Relaxed structures from a DFT study of the 1/2⟨110⟩ edge dislocation in Rh (Fm-3m)

They can include metastable forms and reference structures, such as a clean host or a free molecule. Learned potentials proposed many of the starting structures, and made any amorphous part.

A clean dipole's atoms and cell (Rh372), relaxed in PBEsol:
372
Lattice="41.6993 0 0 0.0727 26.1954 2.3156 0 0 4.6311" pbc="T T T"
Rh 41.374 1.048 0.75
Rh 2.448 1.183 0.729
Rh 19.223 1.167 0.73
Rh 5.229 1.312 0.704
Rh 16.437 1.303 0.703
Rh 8.015 1.398 0.675
Rh 10.829 1.418 0.663
Rh 13.647 1.393 0.675
Rh 27.699 7.322 0.723
Rh 30.365 7.283 0.723
Rh 33.033 7.289 0.723
Rh 35.701 7.337 0.723
Rh 25.038 7.4 0.725
Rh 38.363 7.42 0.724
Rh 22.392 7.509 0.731
Rh 41.01 7.531 0.729
Rh 30.307 0.745 0.809
Rh 27.535 0.794 0.798
Rh 33.083 0.752 0.807
Rh 35.849 0.815 0.793
Rh 24.77 0.894 0.777
Rh 38.609 0.921 0.771
Rh 22.001 1.025 0.753
Rh 19.775 7.647 0.753
Rh 1.929 7.665 0.751
Rh 4.5 7.825 0.804
Rh 17.208 7.814 0.809
Rh 7.037 7.92 0.888
Rh 14.671 7.908 0.895
Rh 9.576 7.895 0.963
Rh 12.131 7.888 0.966
Rh 6.536 3.528 1.411
Rh 15.134 3.521 1.407
Rh 9.397 3.562 1.357
Rh 12.268 3.557 1.355
Rh 29.137 16.083 1.436
Rh 31.704 16.078 1.428
Rh 34.274 16.079 1.445
Rh 28.956 2.935 1.537
Rh 31.695 2.915 1.54
Rh 34.433 2.949 1.536
Rh 26.216 3.005 1.527
Rh 37.171 3.028 1.524
Rh 23.471 3.112 1.51
Rh 39.914 3.137 1.507
Rh 20.714 3.243 1.486
Rh 0.968 3.264 1.485
Rh 3.735 3.401 1.455
Rh 17.942 3.389 1.454
Rh 26.427 9.547 1.491
Rh 29.063 9.489 1.484
Rh 31.702 9.473 1.482
Rh 34.342 9.498 1.486
Rh 23.798 9.643 1.502
Rh 36.98 9.564 1.492
Rh 39.609 9.665 1.502
Rh 0.522 9.794 1.52
Rh 21.186 9.773 1.52
Rh 26.558 16.122 1.469
Rh 36.858 16.14 1.483
Rh 23.972 16.242 1.51
Rh 39.446 16.275 1.522
Rh 21.38 16.396 1.543
Rh 3.118 9.941 1.55
Rh 18.592 9.926 1.551
Rh 5.705 10.068 1.59
Rh 8.288 10.116 1.626
Rh 10.857 10.113 1.639
Rh 13.424 10.107 1.627
Rh 16.006 10.056 1.591
Rh 0.345 16.42 1.551
Rh 2.961 16.545 1.567
Rh 18.771 16.53 1.563
Rh 5.592 16.641 1.576
Rh 16.144 16.633 1.574
Rh 8.231 16.701 1.582
Rh 10.87 16.719 1.585
Rh 13.509 16.697 1.581
Rh 10.838 5.681 1.947
Rh 7.973 5.677 1.993
Rh 13.697 5.669 1.984
Rh 5.033 5.609 2.147
Rh 16.643 5.597 2.137
Rh 30.428 18.307 2.096
Rh 32.982 18.291 2.112
Rh 2.223 5.482 2.225
Rh 19.463 5.463 2.223
Rh 27.777 11.706 2.247
Rh 30.395 11.672 2.236
Rh 33.013 11.675 2.239
Rh 27.884 18.283 2.158
Rh 35.518 18.278 2.193
Rh 25.349 18.355 2.246
Rh 27.639 5.139 2.281
Rh 30.345 5.098 2.285
Rh 33.048 5.104 2.284
Rh 24.928 5.221 2.271
Rh 35.754 5.156 2.28
Rh 38.464 5.243 2.27
Rh 22.208 5.332 2.255
Rh 41.182 5.355 2.255
Rh 35.634 11.718 2.251
Rh 25.159 11.785 2.263
Rh 38.253 11.805 2.267
Rh 22.55 11.907 2.283
Rh 40.862 11.931 2.286
Rh 1.762 12.074 2.311
Rh 19.952 12.054 2.308
Rh 4.361 12.209 2.34
Rh 17.355 12.195 2.339
Rh 38.058 18.393 2.273
Rh 22.789 18.52 2.307
Rh 40.637 18.55 2.321
Rh 1.562 18.68 2.339
Rh 20.18 18.663 2.334
Rh 4.212 18.787 2.343
Rh 17.537 18.777 2.341
Rh 6.876 18.865 2.343
Rh 9.544 18.907 2.344
Rh 12.212 18.905 2.344
Rh 14.878 18.86 2.343
Rh 23.372 25.002 2.341
Rh 40.146 25.031 2.334
Rh 20.592 25.145 2.317
Rh 1.218 25.165 2.313
Rh 3.982 25.29 2.292
Rh 17.822 25.278 2.293
Rh 6.743 25.391 2.271
Rh 9.51 25.445 2.258
Rh 12.287 25.443 2.258
Rh 15.057 25.385 2.271
Rh 6.964 12.293 2.371
Rh 9.564 12.321 2.392
Rh 12.157 12.317 2.393
Rh 14.754 12.284 2.372
Rh 28.951 24.791 2.395
Rh 31.773 24.774 2.403
Rh 34.582 24.803 2.387
Rh 26.158 24.87 2.368
Rh 37.366 24.899 2.358
Rh 17.83 1.238 3.033
Rh 3.838 1.25 3.032
Rh 6.62 1.363 3.004
Rh 9.418 1.415 2.982
Rh 12.242 1.412 2.982
Rh 15.044 1.357 3.003
Rh 29.032 7.297 3.039
Rh 31.699 7.281 3.038
Rh 34.367 7.308 3.039
Rh 26.367 7.356 3.039
Rh 37.033 7.375 3.039
Rh 23.712 7.451 3.042
Rh 39.689 7.473 3.041
Rh 26.511 13.931 3.021
Rh 29.111 13.881 2.994
Rh 31.705 13.87 2.987
Rh 34.301 13.884 3.002
Rh 36.904 13.948 3.031
Rh 31.696 0.741 3.125
Rh 26.153 0.839 3.104
Rh 28.92 0.763 3.121
Rh 34.467 0.777 3.117
Rh 37.229 0.864 3.098
Rh 23.387 0.957 3.081
Rh 39.991 0.983 3.076
Rh 1.061 1.115 3.055
Rh 20.613 1.095 3.057
Rh 0.625 7.595 3.053
Rh 21.078 7.574 3.054
Rh 3.221 7.743 3.089
Rh 18.485 7.729 3.092
Rh 23.911 14.041 3.054
Rh 39.504 14.069 3.062
Rh 0.404 14.214 3.088
Rh 21.315 14.19 3.083
Rh 3.009 14.347 3.109
Rh 18.714 14.331 3.106
Rh 5.625 14.45 3.126
Rh 16.101 14.439 3.125
Rh 8.246 14.507 3.14
Rh 10.865 14.523 3.147
Rh 13.483 14.502 3.14
Rh 21.748 20.776 3.145
Rh 41.74 20.796 3.135
Rh 2.763 20.913 3.117
Rh 19.015 20.901 3.121
Rh 5.475 21.01 3.105
Rh 16.299 21.003 3.107
Rh 8.182 21.075 3.099
Rh 10.886 21.098 3.097
Rh 13.591 21.072 3.099
Rh 5.77 7.889 3.159
Rh 8.304 7.915 3.247
Rh 15.938 7.879 3.165
Rh 24.534 20.637 3.204
Rh 38.982 20.665 3.174
Rh 10.853 7.884 3.291
Rh 13.403 7.903 3.252
Rh 36.125 20.552 3.288
Rh 27.455 20.539 3.355
Rh 30.346 20.513 3.432
Rh 33.193 20.51 3.417
Rh 13.705 3.55 3.692
Rh 16.545 3.462 3.75
Rh 7.961 3.557 3.696
Rh 10.832 3.56 3.665
Rh 30.421 16.08 3.744
Rh 32.987 16.075 3.748
Rh 27.586 2.965 3.849
Rh 35.802 2.983 3.847
Rh 24.845 3.055 3.835
Rh 38.541 3.079 3.832
Rh 22.094 3.175 3.814
Rh 41.289 3.198 3.813
Rh 2.35 3.332 3.787
Rh 19.33 3.315 3.787
Rh 5.13 3.47 3.752
Rh 27.745 9.513 3.803
Rh 30.383 9.476 3.798
Rh 33.022 9.48 3.799
Rh 35.661 9.526 3.804
Rh 25.111 9.59 3.811
Rh 38.296 9.61 3.812
Rh 22.49 9.705 3.825
Rh 40.917 9.727 3.825
Rh 19.887 9.848 3.849
Rh 1.822 9.866 3.849
Rh 27.849 16.093 3.765
Rh 35.565 16.099 3.778
Rh 25.265 16.173 3.805
Rh 38.152 16.202 3.819
Rh 22.678 16.32 3.843
Rh 6.786 23.221 3.849
Rh 9.524 23.272 3.843
Rh 12.263 23.27 3.843
Rh 30.325 2.918 3.855
Rh 33.064 2.925 3.854
Rh 4.412 10.012 3.885
Rh 17.298 9.999 3.886
Rh 6.998 10.102 3.926
Rh 14.713 10.092 3.927
Rh 40.743 16.349 3.854
Rh 1.651 16.486 3.876
Rh 20.078 16.466 3.87
Rh 4.275 16.597 3.887
Rh 17.459 16.586 3.885
Rh 6.911 16.676 3.895
Rh 9.55 16.715 3.899
Rh 12.19 16.713 3.899
Rh 14.827 16.67 3.894
Rh 37.468 22.743 3.939
Rh 23.263 22.854 3.916
Rh 40.243 22.882 3.906
Rh 1.301 23.014 3.882
Rh 20.497 22.996 3.887
Rh 4.047 23.13 3.863
Rh 17.744 23.119 3.866
Rh 15.002 23.216 3.85
Rh 9.574 10.116 3.952
Rh 12.139 10.111 3.952
Rh 28.904 22.638 4.014
Rh 31.776 22.632 4.032
Rh 34.647 22.641 3.992
Rh 26.055 22.709 3.956
Rh 9.415 5.683 4.273
Rh 12.259 5.678 4.269
Rh 15.169 5.642 4.368
Rh 6.499 5.652 4.382
Rh 29.153 18.294 4.434
Rh 31.706 18.306 4.409
Rh 3.615 5.548 4.513
Rh 18.067 5.534 4.508
Rh 26.617 18.3 4.519
Rh 34.251 18.272 4.464
Rh 28.992 5.113 4.599
Rh 31.696 5.095 4.601
Rh 34.401 5.125 4.598
Rh 26.284 5.176 4.592
Rh 37.108 5.196 4.591
Rh 23.57 5.274 4.58
Rh 39.822 5.297 4.579
Rh 0.848 5.417 4.558
Rh 20.842 5.395 4.557
Rh 26.467 11.74 4.57
Rh 29.086 11.684 4.556
Rh 31.704 11.669 4.551
Rh 34.323 11.691 4.56
Rh 23.853 11.841 4.588
Rh 36.944 11.756 4.575
Rh 39.559 11.865 4.592
Rh 0.463 12.001 4.613
Rh 21.25 11.979 4.61
Rh 3.062 12.145 4.64
Rh 18.654 12.129 4.639
Rh 36.786 18.32 4.552
Rh 24.075 18.436 4.596
Rh 39.341 18.475 4.617
Rh 0.246 18.618 4.648
Rh 21.49 18.595 4.639
Rh 21.981 25.074 4.644
Rh 41.533 25.098 4.639
Rh 2.601 25.229 4.618
Rh 19.206 25.214 4.621
Rh 5.363 25.345 4.596
Rh 16.44 25.336 4.597
Rh 8.125 25.424 4.578
Rh 13.674 25.421 4.578
Rh 10.899 25.451 4.572
Rh 16.055 12.247 4.671
Rh 5.663 12.258 4.671
Rh 8.265 12.313 4.7
Rh 10.86 12.321 4.711
Rh 13.455 12.306 4.7
Rh 2.885 18.737 4.658
Rh 18.861 18.723 4.654
Rh 5.543 18.83 4.659
Rh 16.209 18.823 4.658
Rh 8.209 18.891 4.659
Rh 10.878 18.912 4.659
Rh 13.545 18.888 4.659
Rh 27.552 24.822 4.699
Rh 30.359 24.777 4.718
Rh 33.182 24.781 4.713
Rh 35.975 24.844 4.689
Rh 24.765 24.932 4.669
Rh 38.757 24.963 4.661
Rh 27.812 13.9 5.321
Rh 30.408 13.873 5.304
Rh 33.002 13.873 5.307
Rh 35.602 13.909 5.331
Rh 25.211 13.979 5.353
Rh 38.205 14.003 5.363
Rh 22.613 14.114 5.385
Rh 40.803 14.141 5.392
Rh 1.705 14.283 5.415
Rh 20.016 14.263 5.411
Rh 4.316 14.404 5.433
Rh 17.409 14.391 5.431
Rh 6.935 14.484 5.449
Rh 14.792 14.476 5.449
Rh 20.378 20.84 5.446
Rh 1.404 20.856 5.44
Rh 4.12 20.964 5.426
Rh 6.829 21.047 5.417
Rh 14.944 21.042 5.418
Rh 17.656 20.955 5.428
Rh 9.534 21.092 5.413
Rh 12.238 21.091 5.413
Rh 9.556 14.52 5.46
Rh 12.173 14.517 5.46
Rh 37.575 20.601 5.531
Rh 23.131 20.706 5.483
Rh 40.368 20.732 5.466
Rh 25.974 20.579 5.586
Rh 28.916 20.519 5.727
Rh 31.767 20.511 5.75
Rh 34.645 20.521 5.685
Rh 24.654 22.78 6.249
Rh 38.859 22.813 6.237
Rh 21.878 22.926 6.216
Rh 41.623 22.95 6.209
Rh 2.675 23.074 6.187
Rh 19.119 23.06 6.191
Rh 5.418 23.179 6.171
Rh 13.632 23.249 6.161
Rh 16.372 23.172 6.173
Rh 8.155 23.252 6.161
Rh 10.893 23.278 6.158
Rh 30.341 22.634 6.346
Rh 33.212 22.63 6.335
Rh 27.47 22.658 6.301
Rh 36.065 22.68 6.278

A clean dipole's atoms and cell (Rh372), relaxed in PBEsol:
372
Lattice="41.6992 0 0 0.0692 26.1953 2.3156 0 0 4.6311" pbc="T T T"
Rh 16.78 1.034 0.742
Rh 36.154 1.018 0.746
Rh 14.001 1.176 0.719
Rh 38.926 1.152 0.725
Rh 0.006 1.284 0.701
Rh 11.215 1.308 0.692
Rh 2.791 1.378 0.672
Rh 5.601 1.406 0.657
Rh 8.422 1.389 0.665
Rh 22.491 7.321 0.715
Rh 25.157 7.276 0.714
Rh 27.825 7.275 0.714
Rh 30.493 7.317 0.715
Rh 19.832 7.403 0.717
Rh 33.156 7.395 0.716
Rh 17.188 7.516 0.724
Rh 35.806 7.502 0.721
Rh 38.429 7.633 0.74
Rh 25.085 0.739 0.8
Rh 27.862 0.738 0.8
Rh 22.315 0.796 0.787
Rh 30.629 0.792 0.787
Rh 19.55 0.901 0.765
Rh 33.39 0.893 0.767
Rh 14.578 7.658 0.751
Rh 12.017 7.823 0.811
Rh 41.007 7.79 0.789
Rh 1.847 7.903 0.87
Rh 4.384 7.888 0.949
Rh 9.481 7.898 0.9
Rh 6.938 7.874 0.964
Rh 7.034 3.546 1.346
Rh 12.719 3.398 1.442
Rh 1.308 3.502 1.412
Rh 4.162 3.55 1.356
Rh 9.904 3.521 1.392
Rh 23.941 16.075 1.43
Rh 29.078 16.066 1.432
Rh 23.739 2.932 1.528
Rh 26.478 2.904 1.531
Rh 29.216 2.93 1.529
Rh 20.999 3.008 1.517
Rh 31.954 3.003 1.518
Rh 18.253 3.119 1.499
Rh 34.696 3.109 1.502
Rh 37.448 3.233 1.481
Rh 15.494 3.252 1.474
Rh 40.213 3.37 1.453
Rh 21.223 9.548 1.484
Rh 23.859 9.485 1.476
Rh 26.498 9.463 1.473
Rh 29.137 9.481 1.476
Rh 31.776 9.541 1.483
Rh 18.597 9.649 1.495
Rh 34.407 9.638 1.492
Rh 15.987 9.783 1.515
Rh 37.022 9.763 1.509
Rh 13.394 9.936 1.548
Rh 39.619 9.908 1.538
Rh 21.36 16.124 1.466
Rh 31.661 16.115 1.469
Rh 34.248 16.242 1.51
Rh 18.774 16.253 1.507
Rh 16.18 16.406 1.538
Rh 36.844 16.389 1.54
Rh 0.508 10.042 1.578
Rh 3.092 10.101 1.616
Rh 5.662 10.101 1.632
Rh 8.229 10.098 1.623
Rh 10.808 10.057 1.59
Rh 13.568 16.535 1.557
Rh 39.457 16.517 1.558
Rh 0.387 16.618 1.568
Rh 10.94 16.633 1.568
Rh 3.025 16.683 1.575
Rh 5.665 16.707 1.578
Rh 8.304 16.691 1.575
Rh 5.607 5.669 1.941
Rh 2.731 5.66 2.003
Rh 8.459 5.662 1.966
Rh 11.403 5.6 2.109
Rh 25.235 18.294 2.091
Rh 27.79 18.286 2.096
Rh 16.993 5.339 2.244
Rh 35.967 5.326 2.25
Rh 14.241 5.472 2.209
Rh 38.702 5.451 2.224
Rh 41.498 5.581 2.157
Rh 22.575 11.705 2.24
Rh 25.194 11.665 2.228
Rh 27.812 11.662 2.229
Rh 30.432 11.698 2.241
Rh 22.694 18.274 2.161
Rh 30.328 18.262 2.171
Rh 20.157 18.365 2.248
Rh 22.426 5.139 2.271
Rh 25.132 5.091 2.276
Rh 27.836 5.09 2.276
Rh 30.541 5.136 2.273
Rh 19.715 5.225 2.261
Rh 33.25 5.218 2.264
Rh 19.958 11.789 2.257
Rh 33.052 11.779 2.257
Rh 17.351 11.916 2.278
Rh 35.662 11.9 2.276
Rh 38.263 12.041 2.3
Rh 14.753 12.064 2.304
Rh 12.156 12.2 2.336
Rh 40.861 12.18 2.329
Rh 32.866 18.359 2.255
Rh 17.591 18.532 2.304
Rh 35.438 18.518 2.309
Rh 14.975 18.67 2.328
Rh 38.057 18.651 2.33
Rh 1.666 18.844 2.337
Rh 12.329 18.779 2.334
Rh 40.704 18.762 2.336
Rh 4.334 18.892 2.337
Rh 7.002 18.896 2.337
Rh 9.669 18.857 2.336
Rh 18.146 25.012 2.329
Rh 34.921 25 2.33
Rh 37.694 25.134 2.309
Rh 15.368 25.154 2.306
Rh 12.599 25.284 2.283
Rh 40.459 25.261 2.288
Rh 1.52 25.367 2.267
Rh 4.286 25.429 2.253
Rh 7.063 25.435 2.251
Rh 9.834 25.385 2.262
Rh 1.765 12.273 2.361
Rh 4.365 12.307 2.384
Rh 6.958 12.307 2.387
Rh 9.555 12.28 2.368
Rh 23.722 24.788 2.384
Rh 26.54 24.764 2.395
Rh 29.354 24.785 2.382
Rh 20.932 24.876 2.356
Rh 32.14 24.871 2.355
Rh 15.392 1.104 3.046
Rh 12.608 1.246 3.022
Rh 40.315 1.219 3.029
Rh 1.398 1.338 3.002
Rh 4.192 1.4 2.978
Rh 7.015 1.403 2.974
Rh 9.821 1.357 2.992
Rh 23.824 7.293 3.03
Rh 26.491 7.27 3.03
Rh 29.16 7.291 3.03
Rh 21.16 7.358 3.031
Rh 31.826 7.352 3.031
Rh 34.483 7.446 3.033
Rh 18.507 7.456 3.035
Rh 15.877 7.583 3.05
Rh 37.122 7.565 3.043
Rh 21.311 13.933 3.017
Rh 23.912 13.875 2.988
Rh 26.506 13.86 2.978
Rh 29.101 13.869 2.99
Rh 31.704 13.924 3.019
Rh 18.712 14.05 3.05
Rh 26.474 0.731 3.117
Rh 20.933 0.844 3.092
Rh 23.699 0.76 3.111
Rh 29.247 0.758 3.111
Rh 32.009 0.838 3.093
Rh 18.166 0.966 3.069
Rh 34.771 0.954 3.072
Rh 37.539 1.085 3.051
Rh 13.291 7.742 3.092
Rh 39.725 7.708 3.075
Rh 0.58 7.862 3.141
Rh 34.305 14.038 3.05
Rh 16.116 14.2 3.079
Rh 36.903 14.182 3.078
Rh 13.514 14.338 3.101
Rh 39.507 14.318 3.099
Rh 0.423 14.426 3.117
Rh 10.899 14.439 3.12
Rh 3.043 14.49 3.132
Rh 5.663 14.511 3.14
Rh 8.28 14.495 3.135
Rh 16.527 20.784 3.133
Rh 36.521 20.766 3.132
Rh 13.798 20.905 3.111
Rh 39.246 20.886 3.112
Rh 0.26 20.986 3.1
Rh 11.084 21.003 3.098
Rh 2.967 21.056 3.093
Rh 5.672 21.085 3.09
Rh 8.376 21.067 3.092
Rh 3.114 7.907 3.23
Rh 10.748 7.879 3.169
Rh 19.303 20.645 3.183
Rh 33.754 20.635 3.176
Rh 5.66 7.874 3.283
Rh 8.213 7.888 3.255
Rh 22.204 20.538 3.324
Rh 30.873 20.531 3.305
Rh 25.111 20.504 3.42
Rh 27.956 20.499 3.416
Rh 2.728 3.54 3.698
Rh 5.598 3.549 3.659
Rh 8.471 3.542 3.678
Rh 11.319 3.469 3.736
Rh 25.226 16.071 3.737
Rh 27.792 16.066 3.738
Rh 25.109 2.911 3.846
Rh 27.847 2.911 3.846
Rh 22.369 2.965 3.839
Rh 30.585 2.962 3.84
Rh 19.627 3.06 3.824
Rh 33.324 3.053 3.827
Rh 16.875 3.183 3.803
Rh 36.07 3.169 3.808
Rh 14.109 3.324 3.775
Rh 38.828 3.3 3.784
Rh 41.604 3.439 3.751
Rh 22.541 9.511 3.795
Rh 25.179 9.469 3.79
Rh 27.818 9.467 3.79
Rh 30.457 9.506 3.795
Rh 19.908 9.594 3.804
Rh 33.093 9.585 3.803
Rh 17.289 9.713 3.819
Rh 35.716 9.697 3.815
Rh 38.323 9.834 3.838
Rh 14.689 9.858 3.846
Rh 22.652 16.089 3.761
Rh 30.368 16.08 3.765
Rh 20.068 16.18 3.802
Rh 32.954 16.172 3.806
Rh 17.479 16.331 3.84
Rh 35.544 16.317 3.842
Rh 1.567 23.198 3.844
Rh 9.782 23.215 3.842
Rh 4.304 23.256 3.837
Rh 7.043 23.262 3.836
Rh 12.101 10.006 3.884
Rh 40.914 9.981 3.873
Rh 1.801 10.082 3.914
Rh 4.379 10.104 3.943
Rh 6.945 10.1 3.947
Rh 9.517 10.087 3.925
Rh 14.877 16.474 3.865
Rh 38.148 16.456 3.866
Rh 12.256 16.588 3.879
Rh 40.77 16.571 3.879
Rh 1.706 16.655 3.887
Rh 4.345 16.7 3.892
Rh 6.984 16.704 3.893
Rh 9.622 16.667 3.888
Rh 20.825 22.718 3.94
Rh 32.24 22.713 3.937
Rh 18.039 22.864 3.903
Rh 35.019 22.851 3.903
Rh 15.275 23.003 3.876
Rh 37.779 22.984 3.878
Rh 12.524 23.124 3.856
Rh 40.527 23.103 3.859
Rh 23.666 22.632 3.998
Rh 26.538 22.622 4.024
Rh 29.409 22.625 3.993
Rh 9.922 5.641 4.34
Rh 4.181 5.67 4.273
Rh 7.028 5.667 4.259
Rh 1.252 5.63 4.399
Rh 23.962 18.279 4.435
Rh 26.512 18.298 4.398
Rh 29.061 18.266 4.443
Rh 15.624 5.403 4.545
Rh 12.84 5.542 4.489
Rh 40.09 5.518 4.515
Rh 23.885 11.68 4.549
Rh 26.503 11.659 4.542
Rh 29.121 11.675 4.55
Rh 21.427 18.302 4.523
Rh 31.596 18.294 4.532
Rh 23.78 5.109 4.59
Rh 26.484 5.084 4.592
Rh 29.188 5.107 4.591
Rh 21.071 5.178 4.583
Rh 31.895 5.173 4.584
Rh 18.355 5.279 4.569
Rh 34.607 5.27 4.573
Rh 37.33 5.387 4.555
Rh 21.266 11.741 4.564
Rh 31.742 11.733 4.564
Rh 18.652 11.848 4.583
Rh 34.358 11.836 4.582
Rh 16.051 11.989 4.606
Rh 36.963 11.969 4.603
Rh 13.455 12.137 4.635
Rh 39.562 12.114 4.63
Rh 18.881 18.45 4.596
Rh 34.145 18.441 4.602
Rh 16.288 18.604 4.635
Rh 36.742 18.588 4.638
Rh 13.655 18.728 4.648
Rh 16.756 25.084 4.633
Rh 36.308 25.068 4.635
Rh 13.982 25.221 4.61
Rh 39.077 25.199 4.615
Rh 0.14 25.318 4.593
Rh 11.217 25.34 4.587
Rh 2.902 25.404 4.574
Rh 5.674 25.439 4.566
Rh 8.45 25.417 4.57
Rh 0.463 12.234 4.66
Rh 10.855 12.248 4.669
Rh 3.066 12.296 4.69
Rh 5.662 12.31 4.704
Rh 8.255 12.299 4.696
Rh 39.378 18.71 4.65
Rh 0.334 18.807 4.652
Rh 11 18.823 4.651
Rh 3 18.873 4.653
Rh 5.668 18.9 4.653
Rh 8.336 18.882 4.652
Rh 22.325 24.824 4.687
Rh 25.128 24.77 4.708
Rh 27.952 24.767 4.707
Rh 30.749 24.82 4.685
Rh 19.539 24.941 4.657
Rh 33.531 24.933 4.657
Rh 22.612 13.897 5.317
Rh 25.21 13.865 5.296
Rh 27.803 13.861 5.297
Rh 30.402 13.89 5.319
Rh 20.011 13.984 5.349
Rh 33.005 13.975 5.351
Rh 17.414 14.125 5.381
Rh 35.604 14.109 5.38
Rh 14.816 14.272 5.406
Rh 38.204 14.252 5.405
Rh 12.208 14.394 5.426
Rh 40.813 14.377 5.424
Rh 1.733 14.463 5.44
Rh 9.59 14.473 5.443
Rh 15.16 20.847 5.435
Rh 37.886 20.828 5.436
Rh 40.604 20.939 5.421
Rh 1.614 21.025 5.411
Rh 9.729 21.04 5.41
Rh 12.44 20.958 5.419
Rh 4.32 21.077 5.407
Rh 7.023 21.082 5.406
Rh 4.353 14.505 5.453
Rh 6.971 14.508 5.454
Rh 32.337 20.574 5.541
Rh 17.906 20.716 5.468
Rh 35.146 20.701 5.464
Rh 20.729 20.583 5.555
Rh 23.674 20.512 5.706
Rh 26.532 20.501 5.742
Rh 29.398 20.505 5.695
Rh 26.509 16.069 6.05
Rh 19.428 22.79 6.236
Rh 33.634 22.782 6.234
Rh 16.655 22.936 6.204
Rh 36.401 22.919 6.205
Rh 39.154 23.046 6.183
Rh 13.898 23.066 6.181
Rh 0.198 23.154 6.167
Rh 2.936 23.233 6.155
Rh 8.413 23.245 6.154
Rh 11.152 23.174 6.164
Rh 5.674 23.266 6.152
Rh 25.103 22.625 6.335
Rh 27.974 22.62 6.332
Rh 22.236 22.66 6.283
Rh 30.834 22.655 6.278
